Relaxed surfaces of VAl23S22Te14 (P1)

Miller indices refer to the conventional cell with roughly a = 10.1 Å, b = 15.9 Å, c = 10.2 Å, alpha = 71.2°, beta = 90.0°, gamma = 90.0°. A slab's termination, or an adsorbate's site, needn't be the most stable one. Unless it was free, the lattice is the bulk crystal's, which may come from another functional.

A (100) slab (46 Al, 44 S, 28 Te and 2 V atoms, net moment 6 μB), relaxed in r2SCAN+rVV10 with the first 63 atoms held:
120
Lattice="10.2062 0 0 5.1088 15.1229 0 0 0 34.7352" pbc="T T F"
Te 8.614 1.292 12.255
Te 3.489 6.337 12.308
Te 8.628 11.333 12.296
Al 2.57 2.459 13.386
Al 7.655 7.429 13.397
Al 12.763 12.326 13.44
S 7.359 5.152 13.505
S 12.457 10.05 13.507
S 4.818 2.67 13.589
S 9.913 7.608 13.634
Al 5.097 4.946 13.738
Al 10.196 9.896 13.737
S 4.809 12.503 13.657
Te 7.56 14.985 13.732
V 15.137 14.838 13.803
Te 11.161 3.875 14.792
Te 6.051 8.797 14.854
Te 11.215 13.788 14.859
Al 5.041 2.733 15.894
Al 10.215 7.714 15.931
Al 5.119 12.632 15.948
Te 7.629 2.62 15.958
S 4.788 5.033 16.032
S 9.926 10.002 16.038
S 15.07 14.908 16.145
Al 2.541 5.255 16.247
S 12.476 7.54 16.161
S 7.379 12.435 16.176
Al 7.718 0.022 16.333
Al 7.67 10.161 16.302
Te 3.514 1.26 17.357
Te 8.628 6.306 17.378
Te 13.699 11.262 17.382
S 2.275 5.099 18.542
Al 2.556 7.394 18.453
Al 7.677 12.376 18.463
S 7.378 0.025 18.61
Al 7.716 2.327 18.563
S 7.385 10.08 18.597
S 9.982 2.563 18.721
S 4.822 7.587 18.678
S 9.941 12.627 18.661
Al 10.226 14.93 18.749
Al 10.226 4.866 18.793
Al 5.117 9.876 18.799
Te 6.078 13.845 19.821
Te 6.072 3.777 19.905
Te 11.148 8.801 19.865
Al 10.251 2.706 20.994
Al 5.111 7.706 20.969
Al 10.232 12.751 20.958
S 9.963 15.053 21.027
S 9.939 5.001 21.086
S 4.815 9.997 21.087
Al 2.587 0.153 21.216
S 2.299 2.462 21.173
S 7.376 7.51 21.18
S 12.485 12.493 21.223
Al 7.671 5.212 21.295
Al 12.754 10.195 21.293
Te 8.616 1.27 22.333
Te 3.491 6.316 22.385
Te 8.63 11.311 22.373
Te 13.245 9.944 6.901
S 11.586 5.876 7.48
Te 2.863 0.256 7.618
S 7.148 10.098 8.089
S 7.145 0.235 8.153
Al 12.621 7.801 8.276
Al 5.002 9.54 8.468
S 9.877 2.559 8.706
S 4.686 7.242 8.681
Al 10.233 14.68 8.723
S 10.075 12.321 8.78
Al 10.419 4.766 8.877
Al 7.993 11.611 9.371
Te 6.504 13.926 9.479
Al 7.722 1.846 9.561
Te 6.165 3.878 9.701
Te 11.05 8.624 10.175
S 4.784 9.962 10.809
Al 5.083 7.677 10.853
Al 10.303 2.728 10.971
Al 10.405 12.755 10.984
S 10.092 15.027 11.002
S 2.351 2.521 11.072
S 9.985 5.038 11.069
S 7.369 7.54 11.1
Al 2.746 0.247 11.231
Al 7.652 5.255 11.229
Al 12.762 10.161 11.21
S 12.612 12.502 11.159
Al 2.585 2.398 23.471
Al 7.685 7.424 23.482
Al 12.823 12.255 23.497
S 7.473 5.097 23.591
S 12.447 10.007 23.58
S 4.91 2.687 23.663
Al 5.242 4.998 23.709
S 9.908 7.627 23.83
Al 10.168 9.905 23.831
S 4.856 12.413 23.838
Te 7.494 14.969 23.882
V 14.963 14.836 24.043
Te 5.948 8.902 24.528
Te 11.278 13.825 24.807
Te 11.28 3.895 24.892
Al 2.636 5.845 25.378
Al 5.291 3.092 25.821
Al 7.83 0.147 26.021
S 4.823 5.281 25.982
S 9.78 10.287 26.017
Al 5.37 12.565 25.994
Al 10.153 7.999 26.185
Al 7.545 9.624 26.451
S 12.308 7.555 26.569
S 15.004 14.651 26.592
Te 6.958 2.132 27.409
S 6.561 11.459 27.38
Te 8.2 7.425 27.704

A (110) slab (46 Al, 44 S, 28 Te and 2 V atoms, net moment 4.1 μB), relaxed in r2SCAN+rVV10 with the first 77 atoms held:
120
Lattice="10.2062 0 0 5.1068 18.1911 0 0 0 33.7946" pbc="T T F"
V 10.026 4.541 11.723
Te 2.449 4.703 11.744
S 4.818 13.995 11.765
Te 6.104 3.082 12.02
Al 10.215 1.516 12.286
S 9.935 10.508 12.337
S 2.268 1.226 12.367
Al 7.667 10.568 12.628
Te 13.695 17.773 12.722
Al 2.568 7.057 12.896
Al 5.113 15.834 13.133
S 7.381 16.115 13.078
S 4.816 7.12 13.182
Te 11.144 14.348 13.425
S 9.959 3.302 13.712
Al 5.107 12.825 13.738
S 7.372 12.545 13.805
Al 7.716 3.395 13.999
Te 3.487 10.883 14.146
Al 7.673 18.101 14.239
S 4.83 0.01 14.542
S 7.357 9.233 14.487
Al 5.095 8.932 14.567
Te 11.159 7.456 14.85
Te 7.627 5.766 15.126
Al 5.039 5.895 15.136
S 4.811 14.667 15.105
Al 12.75 14.718 15.386
Te 3.512 3.859 15.538
Al 7.653 11.188 15.658
Al 5.115 1.878 15.891
S 7.376 2.137 15.897
S 9.911 11.206 15.955
Te 0.967 0.381 16.183
S 4.786 7.734 16.524
Al 10.228 17.032 16.523
S 12.481 16.67 16.601
Al 2.539 7.8 16.827
Te 8.626 15.048 16.904
Al 7.714 4.079 17.132
S 12.455 13.309 17.202
Al 10.194 13.054 17.307
S 9.98 4.188 17.394
Te 6.049 11.52 17.629
S 4.852 0.719 17.856
Al 10.213 10.022 17.926
S 12.474 9.75 18.02
Al 2.585 0.8 18.137
Te 8.626 8.048 18.35
Al 12.761 15.242 18.406
Al 10.224 6.066 18.731
S 2.273 6.398 18.651
S 4.807 15.269 18.685
Te 6.07 4.543 19.054
S 9.924 11.867 19.282
S 2.297 2.745 19.38
Al 10.249 3.047 19.367
Al 7.668 11.854 19.59
Te 8.614 1.111 19.686
Al 2.554 8.358 19.848
S 4.82 8.394 20.142
V 4.928 17.131 20.1
Te 7.558 17.293 20.122
Te 11.213 15.672 20.398
S 9.937 4.907 20.714
S 7.377 13.817 20.745
Al 5.117 14.106 20.664
Al 7.669 4.968 21.006
Te 3.491 12.172 21.099
Al 2.57 1.456 21.273
Al 5.115 10.233 21.511
S 7.383 10.515 21.456
S 4.818 1.519 21.56
Te 11.146 8.747 21.802
Al 5.109 7.224 22.116
S 4.862 15.893 22.09
S 7.374 6.944 22.183
S 9.716 16.688 7.599
Al 7.789 17.764 8.101
Te 3.305 1.998 8.289
S 7.311 0.905 8.606
Al 5.219 0.346 8.89
S 9.907 9.757 9.027
Te 5.895 16.767 9.4
Al 10.269 15.526 9.585
S 12.455 15.403 9.658
Al 8.018 9.025 9.93
Te 8.614 13.587 9.976
S 9.84 2.616 10.338
Al 10.33 11.742 10.368
S 12.506 11.875 10.371
Al 7.739 1.799 10.509
Te 5.979 10.235 10.684
S 9.876 17.424 10.905
Al 10.61 8.749 11.015
S 2.495 8.298 11.06
Al 7.631 17.441 11.206
Te 8.671 6.902 11.287
Al 12.719 13.902 11.266
Te 3.463 5.14 22.177
Al 12.848 15.923 22.35
Al 7.565 12.458 22.569
Al 5.483 3.412 22.682
S 7.597 3.499 22.741
S 9.74 13.097 22.949
Te 0.909 1.883 23.251
Al 12.794 9.987 23.262
S 4.69 9.115 23.487
Al 5.023 0.61 23.612
Al 2.824 3.309 23.916
S 12.671 14.487 24.159
Te 12.525 17.971 24.209
Al 11.263 12.767 24.604
Te 8.664 16.87 24.608
Te 6.335 13.076 24.721
Al 8.621 14.155 24.659
S 4.727 2.586 24.822
Al 11.103 15.854 25.063
S 12.176 10.885 25.163
S 10.227 14.03 26.288
